Relaxed structures from a DFT study of interstitial Ti in ScAl7N8 (Cm)

They can include metastable forms and reference structures, such as a clean host or a free molecule. Learned potentials proposed many of the starting structures, and made any amorphous part.

A periodic cell (Al28N32Sc4Ti, charge +3, net moment 1 μB), relaxed in HSE06:
65
Lattice="-5.0116 6.3218 5.4805 5.0116 6.3218 -5.4805 -5.0257 6.3218 -5.484" pbc="T T T"
Al -0.137 11.193 -8.094
N -0.58 9.482 -7.457
Al -2.508 9.482 -7.308
Al -2.484 12.695 -7.28
N -0.571 12.727 -7.245
N -2.966 6.318 -5.477
N 1.996 6.354 -5.479
N -3.032 9.482 -5.475
Sc -0.01 9.482 -5.468
N 2.048 9.482 -5.478
N -2.966 12.646 -5.477
Al 0.073 6.347 -5.437
Al -4.99 9.482 -5.448
N -2.726 15.804 -5.363
Al -2.478 7.892 -4.57
Al -2.478 11.072 -4.57
N -0.596 7.809 -4.514
Al 2.55 7.939 -4.525
N -5.61 7.971 -4.517
N -5.61 10.992 -4.517
N -0.596 11.154 -4.514
Al -2.255 14.055 -4.54
N -5.642 14.369 -4.451
N -5.642 17.239 -4.451
Ti -4.081 15.804 -4.036
N -3.15 4.684 -2.798
Al -5.017 7.929 -2.762
N -3.127 7.868 -2.775
Al -0.002 7.882 -2.75
Al -5.017 11.034 -2.762
N -3.127 11.096 -2.775
Al -0.002 11.082 -2.75
N -3.15 14.28 -2.798
Al 0.065 4.763 -2.673
N 1.97 4.772 -2.674
N 1.911 7.913 -2.706
Al -5.148 14.093 -2.613
Al -2.59 9.482 -2.026
Al -2.525 6.32 -1.855
N -0.647 6.319 -1.922
N -5.614 9.482 -1.944
N -0.668 9.482 -1.933
Al -2.525 12.644 -1.855
N -0.647 12.645 -1.922
Al -2.407 3.16 -1.773
N -0.517 3.16 -1.818
Al -7.505 9.482 -1.838
Al -7.496 12.59 -1.8
N -5.582 12.558 -1.765
Al -0.942 9.482 -0.136
Al -4.938 6.295 0.043
N -3.015 6.288 0.001
Sc -0.01 6.352 0.009
Sc -5.023 9.482 -0.015
N -2.85 9.482 -0.04
Sc -0.01 12.612 0.009
Al -7.267 11.231 0.94
Al -2.462 4.702 0.956
N -5.438 7.791 1.019
Al -2.577 7.828 1.001
Al -2.578 11.136 1.001
N -5.438 11.173 1.019
N -3.1 4.729 2.774
Al -4.947 7.879 2.808
N -3.042 7.869 2.807

A periodic cell (Al28N32Sc4Ti, charge +2, net moment 2 μB), relaxed in HSE06:
65
Lattice="-5.0116 6.3218 5.4805 5.0116 6.3218 -5.4805 -5.0257 6.3218 -5.484" pbc="T T T"
Al -0.125 11.199 -8.12
N -0.576 9.482 -7.472
Al -2.506 9.482 -7.315
Al -2.484 12.696 -7.281
N -0.572 12.726 -7.252
N -2.954 6.314 -5.476
N 1.981 6.365 -5.483
Al -4.986 9.482 -5.451
N -3.027 9.482 -5.476
Sc -0.003 9.482 -5.485
N 2.054 9.482 -5.477
N -2.954 12.65 -5.476
Sc -5.025 12.689 -5.471
Sc -5.025 18.918 -5.471
Al 0.064 6.353 -5.439
N -2.592 15.804 -5.393
Al -2.472 7.887 -4.568
Al -2.472 11.077 -4.568
Al -2.272 14.103 -4.559
N -0.592 7.823 -4.512
Al 2.552 7.937 -4.527
N -5.605 7.968 -4.525
N -5.605 10.995 -4.525
N -0.592 11.141 -4.512
N -5.704 14.332 -4.456
N -5.705 17.276 -4.456
Ti -4.119 15.804 -3.964
N -3.121 4.713 -2.775
Al -5.008 7.926 -2.77
N -3.119 7.868 -2.776
Al -5.008 11.038 -2.77
N -3.119 11.095 -2.776
N -3.12 14.251 -2.775
Al 0.057 4.771 -2.669
N 1.957 4.773 -2.666
Al 0.002 7.892 -2.745
N 1.917 7.916 -2.71
Al 0.002 11.072 -2.745
Al -5.136 14.087 -2.639
N -5.587 9.482 -1.973
Al -2.602 9.482 -2.004
Al -2.516 6.317 -1.855
N -0.637 6.333 -1.913
N -0.674 9.482 -1.921
Al -2.516 12.646 -1.855
N -0.637 12.63 -1.913
Al -2.408 3.16 -1.777
N -0.517 3.16 -1.817
Al -7.485 9.482 -1.82
Al -7.495 12.59 -1.801
N -5.584 12.559 -1.771
Al -0.942 9.482 -0.112
Al -4.948 6.289 0.042
N -3.031 6.277 -0.003
Sc -5.1 9.482 -0.008
N -2.877 9.482 -0.038
Al -7.284 11.183 0.922
Al -2.459 4.705 0.953
N -5.434 7.77 1.029
Al -2.605 7.823 0.995
Al -2.605 11.14 0.995
N -5.434 11.194 1.029
N -3.095 4.726 2.77
Al -4.955 7.871 2.811
N -3.054 7.869 2.814

A periodic cell (Al28N32Sc4Ti, charge +1, net moment 3 μB), relaxed in HSE06:
65
Lattice="-5.0116 6.3218 5.4805 5.0116 6.3218 -5.4805 -5.0257 6.3218 -5.484" pbc="T T T"
Al -0.108 11.183 -8.124
N -0.584 9.482 -7.454
Al -2.507 9.482 -7.308
Al -2.479 12.692 -7.281
N -0.569 12.721 -7.256
N -2.928 6.312 -5.473
N 1.966 6.368 -5.485
Al -4.994 9.482 -5.454
N -3.035 9.482 -5.468
Sc 0.005 9.482 -5.482
N 2.063 9.482 -5.482
Sc -5.007 12.737 -5.455
N -2.928 12.652 -5.473
Sc -5.007 18.87 -5.455
Al 0.057 6.356 -5.44
Al -2.469 7.887 -4.566
Al -2.47 11.077 -4.566
Al -2.265 14.121 -4.552
N -0.59 7.827 -4.511
Al 2.559 7.929 -4.538
N -5.598 7.953 -4.541
N -5.598 11.011 -4.541
N -0.591 11.136 -4.511
N -5.773 14.31 -4.423
N -5.773 17.298 -4.423
Ti -4.152 15.804 -4.05
N -3.112 4.723 -2.769
Al -5.002 7.914 -2.784
N -3.119 7.861 -2.779
Al -5.002 11.049 -2.784
N -3.119 11.103 -2.779
N -3.112 14.241 -2.769
Al 0.049 4.779 -2.652
Al -0.001 7.899 -2.742
N 1.921 7.918 -2.715
Al -0.001 11.065 -2.742
N 1.938 4.772 -2.646
Al -5.119 14.102 -2.643
N -5.559 9.482 -2.011
Al -2.627 9.482 -1.995
N -0.711 9.482 -1.951
N -0.635 6.347 -1.896
N -0.635 12.616 -1.896
Al -2.424 3.16 -1.803
N -0.53 3.16 -1.817
Al -2.515 6.316 -1.849
Al -7.461 9.482 -1.826
Al -7.49 12.594 -1.801
N -5.581 12.564 -1.776
Al -2.515 12.648 -1.849
Al -0.921 9.482 -0.117
Al -4.955 6.286 0.04
N -3.046 6.274 -0.004
Sc -5.156 9.482 -0.011
N -2.889 9.482 -0.044
N -7.439 9.482 0.061
Al -2.453 4.713 0.943
Al -7.276 11.165 0.929
N -5.414 7.755 1.046
Al -2.639 7.832 1.001
Al -2.639 11.132 1.001
N -5.414 11.209 1.046
N -3.09 4.724 2.765
Al -4.963 7.863 2.829
N -3.073 7.87 2.834

A periodic cell (Al28N32Sc4Ti, net moment 2 μB), relaxed in HSE06:
65
Lattice="-5.0116 6.3218 5.4805 5.0116 6.3218 -5.4805 -5.0257 6.3218 -5.484" pbc="T T T"
Al -0.096 11.173 -8.097
N -0.563 9.482 -7.402
Al -2.488 9.483 -7.277
Al -2.462 12.686 -7.259
N -0.555 12.719 -7.228
N -2.892 6.316 -5.452
N 1.983 6.362 -5.465
N 2.082 9.482 -5.462
Al 0.081 6.351 -5.427
Al -4.983 9.48 -5.433
N -3.02 9.482 -5.44
Sc 0.023 9.482 -5.438
N -2.897 12.651 -5.449
Sc -4.98 12.801 -5.435
Sc -4.975 18.796 -5.434
N -0.573 7.811 -4.505
N -5.577 7.935 -4.541
Al -2.455 7.887 -4.539
Al 2.585 7.921 -4.52
N -5.577 11.026 -4.541
Al -2.454 11.078 -4.538
N -0.572 11.153 -4.502
Al -2.223 14.106 -4.516
N -5.774 14.313 -4.362
N -5.785 17.303 -4.347
Ti -4.129 15.811 -4.129
N -3.102 4.719 -2.754
N -3.142 7.844 -2.766
Al -5.016 7.91 -2.773
Al -5.015 11.053 -2.773
N -3.141 11.12 -2.766
N -3.102 14.247 -2.755
Al 0.005 7.9 -2.73
N 1.936 7.916 -2.693
Al 0.006 11.061 -2.725
Al 0.065 4.782 -2.62
N 1.946 4.765 -2.614
Al -5.104 14.117 -2.623
N -0.815 9.478 -2.104
N -5.572 9.482 -1.994
Al -2.668 9.481 -1.991
N -0.635 6.35 -1.879
N -0.634 12.614 -1.877
Al -2.42 3.16 -1.791
N -0.523 3.159 -1.797
Al -2.512 6.32 -1.829
Al -7.471 12.601 -1.781
N -5.565 12.57 -1.755
Al -2.511 12.645 -1.828
Al -7.505 9.483 -1.737
Al -0.763 9.492 -0.241
N -3.024 6.282 0.016
Sc -5.138 9.481 0.012
N -2.856 9.484 -0.048
Al -4.927 6.291 0.058
N -7.325 9.48 0.155
Al -2.427 4.72 0.961
Al -2.604 7.864 1.015
Al -2.612 11.105 1.019
Al -7.234 11.181 0.961
N -5.373 7.746 1.077
N -5.372 11.217 1.075
N -3.073 4.727 2.785
Al -4.944 7.859 2.861
N -3.061 7.879 2.862

A periodic cell (Al28N32Sc4Ti, charge -1, net moment 1 μB), relaxed in HSE06:
65
Lattice="-5.0116 6.3218 5.4805 5.0116 6.3218 -5.4805 -5.0257 6.3218 -5.484" pbc="T T T"
Al -0.015 11.069 -8.268
N -0.678 9.622 -7.341
Al -2.511 12.666 -7.297
N -0.532 12.661 -7.323
Al -2.578 15.818 -7.34
Al -2.51 9.62 -7.23
N -3.304 12.476 -5.658
N -3.249 15.995 -5.611
N 1.943 6.32 -5.455
Sc -0.036 9.543 -5.457
N 2.029 9.498 -5.473
N -3.053 6.344 -5.446
Al -0.005 6.295 -5.445
Al -4.995 9.512 -5.4
N -3.065 9.502 -5.407
N -0.62 7.842 -4.551
Al 2.503 7.919 -4.56
Al -2.509 7.904 -4.549
N -5.643 7.987 -4.516
Al -2.662 11.155 -4.546
N -0.636 11.334 -4.533
Ti -3.187 14.241 -4.492
N -5.638 14.377 -4.477
N -5.701 17.352 -4.518
N -5.609 10.937 -4.41
Al -1.191 13.168 -3.949
N -3.126 4.717 -2.768
Al 0.025 4.796 -2.766
N 1.911 4.775 -2.759
Al 0.003 7.918 -2.785
N 1.9 7.915 -2.758
Al -5.037 7.939 -2.747
N -3.131 7.919 -2.749
Al -5.044 11.016 -2.654
N -3.156 11.048 -2.696
Al 0.017 11.092 -2.744
Al -5.257 14.287 -2.625
N -3.408 14.293 -2.445
N -0.639 6.365 -2.07
N -0.666 12.764 -2.056
Al -2.466 6.307 -2.001
Al -2.468 3.142 -1.863
N -5.709 9.449 -1.891
N -0.621 9.524 -1.904
Al -2.684 12.697 -1.857
N -0.496 3.225 -1.769
Al -2.549 9.491 -1.816
Al -7.476 12.616 -1.75
N -5.617 12.593 -1.771
Al -4.617 6.224 -0.191
N -2.746 6.187 -0.132
Sc -0.3 6.31 -0.049
N -3.032 9.506 -0.027
Al -0.13 9.557 -0.03
Sc -0.092 12.656 -0.042
Sc -5.352 9.277 0.131
Al -2.558 11.03 0.914
Al -7.542 11.06 0.912
Al -2.419 4.665 0.958
Al -2.663 7.932 0.955
N -5.645 11.124 0.965
N -4.58 7.586 1.08
N -3.121 4.794 2.72
Al -4.691 8.048 2.919
N -2.849 7.958 2.96

A periodic cell (Al28N32Sc4Ti, charge -2), relaxed in HSE06:
65
Lattice="-5.0116 6.3218 5.4805 5.0116 6.3218 -5.4805 -5.0257 6.3218 -5.484" pbc="T T T"
Al -0.043 11.017 -8.148
Al -2.576 9.48 -7.354
N -0.701 9.453 -7.402
Al 2.454 9.492 -7.311
N -0.627 12.59 -7.27
Al -2.484 12.617 -7.248
N -3.25 9.677 -5.625
N 1.994 9.507 -5.528
Al -0.003 12.61 -5.472
N -3.058 12.665 -5.458
N -3.066 15.826 -5.412
Al -4.996 15.855 -5.411
Sc -0.451 9.213 -5.348
N -5.706 11.027 -4.551
Al -2.525 11.061 -4.582
Al -2.508 14.228 -4.57
Ti -3.17 7.919 -4.525
Al 2.339 7.944 -4.541
N -5.64 8.057 -4.494
N -0.635 11.126 -4.536
N -5.65 14.322 -4.543
N 0.462 7.59 -4.407
N -5.634 17.265 -4.417
Al -1.203 6.887 -4.022
Al 0.007 4.782 -2.773
N 1.88 4.79 -2.778
N -3.131 11.033 -2.792
Al -5.029 11.061 -2.824
Al 0.031 11.131 -2.788
N -3.136 14.244 -2.773
Al -5.042 14.268 -2.775
N -3.167 4.72 -2.71
Al -5.277 7.966 -2.642
Al 0.295 8.058 -2.59
N 2.151 7.967 -2.519
N -3.451 7.97 -2.443
N -0.659 6.439 -2.066
N -0.659 12.696 -2.099
Al -2.485 12.625 -2.024
N -0.626 3.204 -1.933
Al -2.671 6.386 -1.91
Al -2.453 9.445 -1.923
N -5.709 9.631 -1.888
N -5.526 12.651 -1.905
Al -7.54 9.638 -1.762
N -0.485 9.569 -1.772
Al -7.499 12.706 -1.782
N -8.382 12.42 -0.203
N -2.765 12.504 -0.162
Al -4.649 12.576 -0.225
Al -0.137 3.232 -0.058
Sc -0.098 6.338 -0.056
Sc -0.332 12.633 -0.073
N -3.067 6.32 -0.007
Sc -5.043 9.546 -0.014
N -2.982 9.497 -0.027
Al -2.567 4.711 0.892
N -5.63 7.845 0.899
Al -2.514 7.92 0.891
Al -2.44 10.986 0.935
Al -7.674 11.168 0.928
N -5.647 11.334 0.916
N -3.095 4.8 2.705
Al -5.015 7.921 2.669
N -3.121 7.916 2.695

A periodic cell (Al28N32Sc4Ti, charge -3, net moment 1 μB), relaxed in HSE06:
65
Lattice="-5.0116 6.3218 5.4805 5.0116 6.3218 -5.4805 -5.0257 6.3218 -5.484" pbc="T T T"
Sc -0.022 12.632 -10.929
Al -0.016 11.078 -8.154
Al -2.598 15.851 -7.353
N -0.733 9.582 -7.304
Al -2.519 12.675 -7.276
N -0.57 12.695 -7.274
Al -2.583 9.544 -7.239
N -3.319 16.098 -5.653
N 2.226 9.394 -5.514
Sc 0.087 9.717 -5.457
N -3.13 12.531 -5.511
N 1.919 6.308 -5.427
N -2.979 6.356 -5.437
Al -0.019 6.352 -5.44
N -3.189 9.436 -5.437
Al -1.365 13.073 -4.674
Al -2.478 7.932 -4.558
N -5.62 7.946 -4.458
N -0.597 7.907 -4.541
Al 2.539 7.875 -4.541
Al -2.805 10.982 -4.481
N -5.581 10.957 -4.429
N -0.968 11.235 -4.394
N -5.577 14.433 -4.421
Ti -3.165 14.518 -4.392
N -5.717 17.37 -4.431
N -3.094 4.758 -2.757
Al 0.041 4.765 -2.777
Al 0.014 7.956 -2.792
Al -0.086 11.132 -2.754
N 1.912 4.774 -2.71
Al -5.035 7.938 -2.7
N -3.112 7.938 -2.742
N 1.905 7.928 -2.739
Al -5.094 11.048 -2.643
N -3.223 11.064 -2.628
Al -5.231 14.295 -2.587
N -3.383 14.254 -2.429
N -0.515 6.362 -2.068
Al -2.347 6.355 -2.011
Al -2.406 3.128 -1.903
N -5.723 9.479 -1.878
N -0.652 9.52 -1.86
N -0.685 12.696 -1.895
N -0.483 3.182 -1.833
Al -2.56 9.503 -1.781
Al -7.537 12.632 -1.792
N -5.668 12.625 -1.774
Al -2.607 12.687 -1.814
Al -4.328 5.971 -0.237
N -2.452 6.377 -0.156
Sc -0.217 6.386 0.001
N -3.03 9.517 0.02
Al -0.181 9.603 0.001
Al -0.087 3.14 0.051
Sc -5.313 9.262 0.135
Al -2.455 4.688 0.848
N -4.627 7.413 0.918
Al -2.674 7.918 0.948
Al -7.487 11.06 0.922
N -5.601 11.147 0.945
Al -2.562 11.05 0.962
N -3.164 4.794 2.671
Al -4.935 7.886 2.741
N -3.007 7.929 2.889

A periodic cell (Al28N32Sc4Ti, charge -4), relaxed in HSE06:
65
Lattice="-5.0116 6.3218 5.4805 5.0116 6.3218 -5.4805 -5.0257 6.3218 -5.484" pbc="T T T"
Sc -0.011 12.619 -10.901
Al -0.014 11.073 -8.158
N -0.762 9.597 -7.308
N -0.547 12.688 -7.303
Al -2.586 15.827 -7.324
Al -2.603 9.561 -7.237
Al -2.495 12.704 -7.241
N -3.328 16.117 -5.643
Al -0.002 6.345 -5.458
N 1.934 6.308 -5.457
N 2.241 9.398 -5.508
Sc 0.105 9.7 -5.483
N -3.18 12.491 -5.524
N -2.97 6.36 -5.429
N -3.187 9.44 -5.427
Al -2.469 7.936 -4.559
Al 2.542 7.868 -4.551
Al -1.375 13.115 -4.631
N -0.589 7.901 -4.55
N -5.619 7.952 -4.459
Al -2.785 10.999 -4.481
N -5.596 10.959 -4.423
N -0.94 11.237 -4.413
N -5.57 14.425 -4.425
Ti -3.155 14.484 -4.375
N -5.725 17.354 -4.427
N -3.091 4.762 -2.76
Al 0.043 4.772 -2.784
Al 0.015 7.951 -2.799
Al -0.072 11.124 -2.757
N 1.911 4.795 -2.714
Al -5.03 7.941 -2.704
N -3.108 7.944 -2.746
N 1.902 7.926 -2.746
Al -5.089 11.052 -2.646
N -3.218 11.062 -2.635
Al -5.261 14.306 -2.585
N -3.439 14.3 -2.372
N -0.536 6.363 -2.079
Al -2.366 6.357 -2.007
Al -2.401 3.134 -1.907
N -5.714 9.483 -1.891
N -0.65 9.512 -1.867
Al -2.568 12.729 -1.905
N -0.636 12.669 -1.857
N -0.474 3.192 -1.821
Al -2.56 9.508 -1.779
Al -7.548 12.628 -1.788
N -5.68 12.623 -1.78
Al -4.364 5.959 -0.223
N -2.467 6.37 -0.155
Sc -0.231 6.376 -0.008
N -3.023 9.512 0.017
Al -0.173 9.6 0
Al -0.086 3.149 0.061
Sc -5.357 9.226 0.129
Al -2.462 4.688 0.854
N -4.606 7.406 0.936
Al -2.689 7.915 0.948
Al -7.48 11.058 0.923
N -5.595 11.143 0.937
Al -2.568 11.053 0.951
N -3.157 4.781 2.677
Al -4.952 7.879 2.745
N -3.005 7.935 2.899

A periodic cell (Al28N32Sc4Ti, net moment 4 μB), relaxed in HSE06:
65
Lattice="-5.0116 6.3218 5.4805 5.0116 6.3218 -5.4805 -5.0257 6.3218 -5.484" pbc="T T T"
Al -0.081 11.054 -8.107
N -0.666 9.482 -7.269
Al -2.436 12.667 -7.272
N -0.529 12.664 -7.267
Al -2.539 9.482 -7.232
N -2.864 6.346 -5.468
N 1.969 6.367 -5.466
N 2.11 9.482 -5.467
N -2.864 12.619 -5.468
Al 0.064 6.375 -5.433
Al -5.009 9.482 -5.418
N -3.07 9.482 -5.403
Sc 0.047 9.482 -5.394
Sc -4.95 12.818 -5.418
Sc -4.95 18.79 -5.418
N -0.572 7.823 -4.461
N -5.576 7.916 -4.537
Al -2.449 7.898 -4.539
Al 2.59 7.915 -4.527
N -5.576 11.048 -4.537
Al -2.449 11.066 -4.539
N -0.572 11.142 -4.461
Al -2.224 14.096 -4.547
N -5.805 14.357 -4.375
N -5.805 17.251 -4.375
Ti -4.059 15.804 -4.346
N -3.096 4.702 -2.769
N -3.115 7.839 -2.763
Al -4.99 7.879 -2.779
Al -4.99 11.086 -2.779
N -3.115 11.125 -2.763
N -3.096 14.262 -2.769
Al 0.013 7.9 -2.695
N 1.95 7.912 -2.698
Al 0.013 11.065 -2.695
Al 0.05 4.786 -2.617
N 1.927 4.764 -2.61
Al -5.092 14.233 -2.627
N -5.51 9.482 -2.029
Al -2.669 9.482 -2.001
N -0.765 9.482 -1.977
Al -2.421 3.16 -1.81
N -0.524 3.16 -1.796
Al -2.511 6.302 -1.828
N -0.628 6.35 -1.85
Al -7.419 9.482 -1.821
Al -7.447 12.619 -1.792
N -5.541 12.622 -1.786
N -0.628 12.614 -1.85
Al -2.511 12.663 -1.828
Al -0.968 9.482 -0.132
Al -4.948 6.268 0.047
N -3.042 6.276 0.014
Sc -5.145 9.482 -0.001
N -2.903 9.482 -0.042
N -7.294 9.482 0.054
Al -7.235 11.191 0.934
Al -2.422 4.728 0.953
Al -2.656 7.838 1.037
Al -2.656 11.127 1.037
N -5.373 7.741 1.068
N -5.373 11.224 1.068
N -3.061 4.731 2.782
Al -4.962 7.857 2.863
N -3.085 7.879 2.871

A periodic cell (Al28N32Sc4Ti, charge -2, net moment 2 μB), relaxed in HSE06:
65
Lattice="-5.0116 6.3218 5.4805 5.0116 6.3218 -5.4805 -5.0257 6.3218 -5.484" pbc="T T T"
Al -0.041 11.014 -8.148
N -0.718 9.441 -7.389
Al -2.595 9.493 -7.357
Al 2.458 9.466 -7.303
N -0.619 12.595 -7.268
Al -2.479 12.628 -7.245
N -3.255 9.676 -5.625
N 1.955 9.494 -5.525
Al 0 12.62 -5.471
N -3.062 12.672 -5.459
Sc -0.36 9.267 -5.362
Al -4.987 15.847 -5.416
N -3.066 15.839 -5.41
N -5.703 11.029 -4.552
Al -2.54 11.065 -4.589
Al -2.514 14.236 -4.567
Ti -3.24 7.867 -4.503
Al 2.343 7.934 -4.534
N -5.692 8.08 -4.485
N -0.643 11.13 -4.535
N -5.647 14.317 -4.543
N 0.42 7.583 -4.422
N -5.614 17.261 -4.423
Al -1.211 6.836 -3.968
Al 0.011 4.771 -2.768
N 1.888 4.8 -2.77
Al -5.031 11.065 -2.819
N -3.129 11.053 -2.786
Al 0.026 11.13 -2.786
N -3.136 14.23 -2.768
Al -5.04 14.265 -2.772
N -3.184 4.658 -2.678
Al -5.246 7.965 -2.654
Al 0.294 8.053 -2.586
N 2.131 7.967 -2.524
N -3.421 8.042 -2.4
N -0.66 6.444 -2.075
N -0.64 12.693 -2.083
Al -2.723 6.379 -1.97
Al -2.462 12.632 -2.01
N -0.622 3.196 -1.923
Al -2.469 9.498 -1.858
N -5.712 9.632 -1.888
Al -7.515 12.657 -1.897
N -5.539 12.661 -1.884
Al -7.539 9.635 -1.762
N -0.498 9.564 -1.781
N -8.302 12.422 -0.308
Al -4.629 12.545 -0.214
N -2.757 12.515 -0.15
Al -0.122 3.22 -0.05
Sc -0.106 6.337 -0.071
N -3.068 6.322 -0.028
Sc -5.055 9.542 -0.01
N -2.985 9.523 0.006
Sc -0.259 12.645 -0.044
Al -2.563 4.705 0.859
N -5.635 7.841 0.91
Al -2.514 7.924 0.875
Al -2.423 11.006 0.947
N -5.63 11.325 0.921
Al -7.712 11.225 0.951
N -3.105 4.765 2.656
Al -5.009 7.917 2.677
N -3.113 7.921 2.675

A periodic cell (Al28N32Sc4Ti, charge -3, net moment 3 μB), relaxed in HSE06:
65
Lattice="-5.0116 6.3218 5.4805 5.0116 6.3218 -5.4805 -5.0257 6.3218 -5.484" pbc="T T T"
Sc -0.024 12.618 -10.933
Al -0.014 11.075 -8.155
N -0.719 9.588 -7.286
Al -2.515 12.676 -7.278
N -0.555 12.698 -7.282
Al -2.602 15.847 -7.323
Al -2.566 9.549 -7.235
N -3.308 16.177 -5.632
N 2.214 9.4 -5.483
N -3.102 12.473 -5.527
Al -0.022 6.341 -5.429
N 1.914 6.305 -5.429
N -2.979 6.393 -5.441
N -3.197 9.435 -5.445
Sc 0.075 9.725 -5.429
Al -1.362 13.072 -4.678
Al -2.473 7.948 -4.555
N -5.623 7.941 -4.473
N -0.592 7.898 -4.526
Al 2.536 7.869 -4.536
Al -2.804 10.971 -4.475
Ti -3.272 14.428 -4.499
N -5.577 10.957 -4.448
N -0.964 11.233 -4.374
N -5.637 14.45 -4.381
N -5.72 17.361 -4.43
Al 0.038 4.749 -2.784
N -3.081 4.755 -2.762
Al 0.029 7.948 -2.769
N 1.909 4.763 -2.717
Al -5.033 7.939 -2.717
N -3.111 7.942 -2.745
N 1.917 7.929 -2.743
Al -5.089 11.055 -2.661
Al -0.081 11.129 -2.741
N -3.222 11.064 -2.626
Al -5.213 14.295 -2.573
N -3.359 14.288 -2.447
N -0.518 6.342 -2.082
Al -2.345 6.359 -2.015
N -0.525 3.152 -1.877
N -5.716 9.48 -1.89
N -0.651 9.518 -1.857
N -0.695 12.695 -1.895
Al -2.452 3.146 -1.842
Al -2.557 9.505 -1.782
Al -7.522 12.636 -1.787
N -5.655 12.622 -1.766
Al -2.621 12.701 -1.822
Al -4.317 5.986 -0.236
N -2.45 6.389 -0.16
Al -0.094 3.135 0.033
Sc -0.218 6.412 -0.015
N -3.049 9.517 0.014
Al -0.161 9.584 -0.005
Sc -5.279 9.255 0.096
Al -2.451 4.699 0.861
N -4.625 7.418 0.938
Al -7.505 11.123 0.909
N -5.622 11.113 0.945
Al -2.649 7.93 0.963
Al -2.559 11.045 0.957
N -3.155 4.801 2.679
Al -4.894 7.858 2.766
N -2.999 7.932 2.904

A periodic cell (Al28N32Sc4Ti, charge +4), relaxed in DD-RSH-CAM:
65
Lattice="-5.0116 6.3218 5.4805 5.0116 6.3218 -5.4805 -5.0257 6.3218 -5.484" pbc="T T T"
Al 0.177 11.11 -8.199
N -0.72 9.478 -7.564
Al -2.438 12.643 -7.356
N -0.535 12.62 -7.373
Al -2.7 9.485 -7.165
Al -4.603 15.807 -5.639
N 1.877 6.414 -5.531
Al -0.082 6.469 -5.544
Sc -0.022 9.481 -5.538
N 2.045 9.481 -5.504
Al -0.09 12.49 -5.547
N -2.899 12.635 -5.495
Sc -5.005 12.684 -5.474
N -2.705 15.805 -5.505
Sc -5.008 18.92 -5.471
Al -5.039 9.482 -5.402
N -3.096 9.482 -5.393
Al 2.545 7.919 -4.57
N -5.607 7.945 -4.527
Al -2.488 7.908 -4.498
N -0.623 7.878 -4.507
N -5.607 11.019 -4.527
Al -2.488 11.054 -4.496
N -0.624 11.082 -4.506
Al -2.363 14.139 -4.531
N -5.378 14.458 -4.51
N -5.404 17.145 -4.512
Al -4.956 7.909 -2.781
Al 0.04 7.89 -2.765
N 1.943 7.875 -2.76
Al -4.956 11.053 -2.781
Al 0.042 11.074 -2.765
N -2.968 4.732 -2.743
N 1.933 4.704 -2.742
N -3.059 7.922 -2.684
N -3.058 11.04 -2.682
Al -4.824 14.17 -2.712
N -2.96 14.23 -2.739
Al -0.023 4.766 -2.627
N -5.602 9.481 -2.051
Al -7.457 9.482 -2.005
N -0.602 6.349 -1.905
Al -7.448 12.644 -1.875
N -0.597 12.615 -1.904
N -5.543 12.663 -1.889
Al -2.392 3.161 -1.805
N -0.501 3.161 -1.793
Al -2.479 6.344 -1.828
Al -2.402 9.48 -1.784
N -0.458 9.482 -1.81
Al -2.474 12.617 -1.827
N -3.141 6.224 -0.053
Sc -5.314 9.484 -0.11
N -7.915 12.649 -0.015
N -3.026 9.477 0.129
Al -2.468 4.723 0.91
Al -3.367 7.748 0.892
Al -3.344 11.21 0.896
N -5.369 7.746 0.975
Al -7.371 11.149 0.95
N -5.368 11.218 0.976
Ti -1.476 9.465 1.537
N -3.067 4.769 2.72
N -3.073 7.944 2.731
Al -5.037 7.878 2.856

A periodic cell (Al28N32Sc4Ti, charge +3, net moment 1 μB), relaxed in DD-RSH-CAM:
65
Lattice="-5.0116 6.3218 5.4805 5.0116 6.3218 -5.4805 -5.0257 6.3218 -5.484" pbc="T T T"
Al -0.14 11.191 -8.096
N -0.582 9.482 -7.459
Al -2.511 9.482 -7.31
Al -2.482 12.696 -7.279
N -0.57 12.724 -7.248
N -2.963 6.318 -5.477
N 1.995 6.355 -5.479
N -3.031 9.482 -5.475
Sc -0.008 9.482 -5.47
N 2.051 9.482 -5.478
N -2.963 12.646 -5.477
Al 0.072 6.348 -5.435
Al -4.991 9.482 -5.445
N -2.722 15.804 -5.361
Al -2.475 7.891 -4.57
Al -2.475 11.072 -4.57
N -0.595 7.81 -4.512
Al 2.552 7.941 -4.524
N -5.61 7.972 -4.515
N -5.61 10.992 -4.515
N -0.595 11.153 -4.512
Al -2.253 14.055 -4.542
N -5.643 14.37 -4.455
N -5.643 17.237 -4.455
Ti -4.08 15.804 -4.034
N -3.15 4.682 -2.799
Al -5.017 7.931 -2.762
N -3.128 7.869 -2.775
Al -5.017 11.033 -2.762
N -3.128 11.095 -2.775
N -3.15 14.282 -2.799
Al 0.064 4.766 -2.676
N 1.968 4.773 -2.674
Al -0.003 7.882 -2.75
N 1.911 7.914 -2.705
Al -0.003 11.082 -2.75
Al -5.152 14.094 -2.616
Al -2.589 9.482 -2.028
Al -2.525 6.321 -1.855
N -0.648 6.32 -1.923
N -5.613 9.482 -1.944
N -0.673 9.482 -1.926
Al -2.525 12.643 -1.855
N -0.648 12.644 -1.923
Al -2.404 3.16 -1.771
N -0.516 3.16 -1.819
Al -7.503 9.482 -1.836
Al -7.494 12.59 -1.799
N -5.582 12.561 -1.768
Al -0.954 9.482 -0.132
Al -4.94 6.294 0.045
N -3.017 6.287 0.002
Sc -0.008 6.351 0.008
Sc -5.026 9.482 -0.012
N -2.851 9.482 -0.038
Sc -0.008 12.613 0.008
Al -7.265 11.231 0.938
Al -2.46 4.701 0.957
N -5.439 7.787 1.018
Al -2.576 7.826 1.002
Al -2.576 11.138 1.002
N -5.439 11.176 1.018
N -3.101 4.728 2.776
Al -4.948 7.876 2.805
N -3.044 7.868 2.806
